Relaxed structures from a DFT study of the aqueous equilibrium [Cu(H2O)4]⁺ + CH3S⁻ ⇌ [Cu(CH3S)(H2O)2] + 2 H2O; ligand, in any protonation state: methanethiolate

They can include metastable forms and fragments. Learned potentials proposed many of the starting structures.

A dissolved species (1 C, 1 Cu, 5 H, 1 O and 1 S atoms, singlet), relaxed in B3LYP-D4 in a continuum of water:
9
pbc="F F F"
Cu -0.154 0.835 -0.66
C 1.022 -1.694 0.843
S 1.465 -0.583 -0.558
H 0.939 -1.139 1.788
H 0.077 -2.223 0.656
H 1.823 -2.441 0.948
O -1.621 2.129 -0.757
H -1.356 3.064 -0.721
H -2.194 2.05 -1.539

A dissolved species (1 C, 1 Cu, 7 H, 2 O and 1 S atoms, singlet), relaxed in B3LYP-D4 in a continuum of water:
12
pbc="F F F"
Cu -1.036 0.099 0.54
C 0.168 0.235 -2.365
S -1.433 0.61 -1.535
H 0.418 -0.833 -2.295
H 0.995 0.818 -1.931
H 0.082 0.501 -3.43
O -1.285 -0.259 2.511
O 1.189 -0.67 0.856
H -1.949 0.288 2.961
H 1.693 -0.417 0.066
H 1.63 -0.205 1.585
H -0.473 -0.166 3.037

A dissolved species with 12 outer waters (1 C, 1 Cu, 31 H, 14 O and 1 S atoms, singlet), relaxed in B3LYP-D4 in a continuum of water:
48
pbc="F F F"
Cu -0.292 0.988 -0.987
C 1.014 0.101 -3.729
S -0.566 0.855 -3.155
H 1.194 -0.861 -3.231
H 1.864 0.765 -3.529
H 0.946 -0.07 -4.814
O -0.656 1.185 0.953
O 1.953 0.533 -0.462
H -1.494 1.281 1.492
H 2.472 1.2 -0.975
H 2.053 0.763 0.485
H 0.112 1.113 1.571
O -1.71 -2.168 -2.973
H -2.257 -2.251 -2.154
H -1.467 -1.212 -3.014
O 2.013 -1.934 2.59
H 1.881 -2.181 1.647
H 2.923 -2.195 2.795
O -1.043 -1.669 1.024
H -0.979 -0.695 0.955
H -0.176 -1.971 0.657
O 1.415 -2.174 -0.113
H 1.65 -1.262 -0.396
H 1.182 -2.67 -0.938
O -2.291 -1.355 3.463
H -1.673 -1.34 4.209
H -1.746 -1.617 2.685
O -3.09 -2.454 -0.599
H -3.801 -1.804 -0.492
H -2.374 -2.157 0.019
O 3.232 2.448 -1.946
H 3.704 3.098 -1.404
H 2.477 2.945 -2.348
O -2.573 3.161 4.436
H -3.105 3.947 4.232
H -1.663 3.494 4.491
O 1.033 3.644 -3.113
H 0.412 2.873 -3.119
H 0.609 4.292 -2.529
O -2.82 1.21 2.467
H -2.738 1.889 3.175
H -2.688 0.341 2.912
O 1.651 0.758 2.303
H 1.816 -0.197 2.517
H 2.067 1.276 3.007
O 0.585 -3.502 -2.348
H -0.242 -3.019 -2.615
H 1.188 -3.401 -3.099

A dissolved species with 12 outer waters (1 C, 1 Cu, 29 H, 13 O and 1 S atoms, singlet), relaxed in B3LYP-D4 in a continuum of water:
45
pbc="F F F"
Cu 0.604 -1.445 0.574
C 2.634 -3.705 1.535
S 2.579 -2.305 0.343
H 2.506 -3.347 2.566
H 1.853 -4.445 1.312
H 3.617 -4.19 1.448
O -1.133 -0.602 0.654
H -1.084 0.219 1.227
H -1.304 -0.231 -0.261
O 3.146 0.604 1.812
H 3.04 -0.31 1.465
H 2.41 0.711 2.461
O -3.694 1.938 2.395
H -3.922 1.135 1.859
H -4.133 2.675 1.945
O -4.134 0.576 -1.677
H -4.484 -0.048 -2.331
H -3.156 0.571 -1.813
O 1.102 -3.301 -2.373
H 1.571 -3.091 -1.528
H 0.34 -3.836 -2.102
O 2.425 2.084 -0.417
H 2.583 1.477 -1.179
H 2.681 1.568 0.386
O 1.036 0.917 3.58
H 0.278 1.275 3.059
H 1.208 1.578 4.267
O -4.077 -0.357 0.932
H -3.157 -0.679 0.965
H -4.181 -0.058 -0.004
O 0.432 -0.808 -3.246
H 0.607 -1.744 -2.961
H 0.26 -0.853 -4.199
O -1.006 1.722 1.954
H -1.958 1.92 2.138
H -0.759 2.222 1.139
O 2.824 0.401 -2.565
H 3.172 0.862 -3.344
H 1.975 -0.004 -2.864
O -0.168 2.698 -0.476
H 0.815 2.506 -0.452
H -0.254 3.619 -0.765
O -1.394 0.576 -1.724
H -0.943 1.4 -1.417
H -0.759 0.107 -2.318

A dissolved species with 12 outer waters (1 C, 1 Cu, 33 H, 15 O and 1 S atoms, singlet), relaxed in B3LYP-D4 in a continuum of water:
51
pbc="F F F"
Cu -1.305 -1.11 -0.341
C -1.932 0.604 -2.94
S -2.88 -0.329 -1.667
H -2.628 0.973 -3.707
H -1.184 -0.041 -3.421
H -1.417 1.464 -2.488
O 0.777 -1.314 -1.028
O -0.993 -1.971 1.506
O -0.253 2.465 0.529
H 1.084 -0.384 -1.192
H 0.713 -1.776 -1.9
H -1.293 -1.298 2.166
H -0.012 -2.098 1.628
H 0.109 2.157 1.39
H -1.205 2.226 0.575
O 2.301 3.701 2.346
H 1.656 3.076 2.737
H 2.868 3.972 3.084
O 1.492 1.278 -1.175
H 1.432 1.673 -2.075
H 0.78 1.71 -0.635
O 2.814 -0.091 2.482
H 3.516 -0.18 3.144
H 3.16 0.55 1.801
O 1.664 -2.324 1.356
H 1.518 -2.03 0.427
H 2.13 -1.565 1.78
O -2.209 -3.483 -2.407
H -2.521 -2.56 -2.259
H -2.107 -3.841 -1.494
O -2.892 1.604 0.859
H -3.012 1.036 0.051
H -3.658 2.197 0.891
O 3.508 1.79 0.663
H 3.139 2.537 1.187
H 2.854 1.642 -0.061
O -1.942 -4.356 0.268
H -1.233 -5.007 0.382
H -1.656 -3.581 0.798
O 0.624 1.523 3.044
H -0.22 1.026 3.141
H 1.333 0.852 2.92
O -1.825 0.179 2.972
H -2.421 0.117 3.733
H -2.313 0.693 2.283
O 0.286 -2.74 -3.304
H -0.594 -3.093 -3.015
H 0.847 -3.52 -3.422
O 1.273 2.253 -3.759
H 1.498 3.191 -3.863
H 0.331 2.203 -3.986
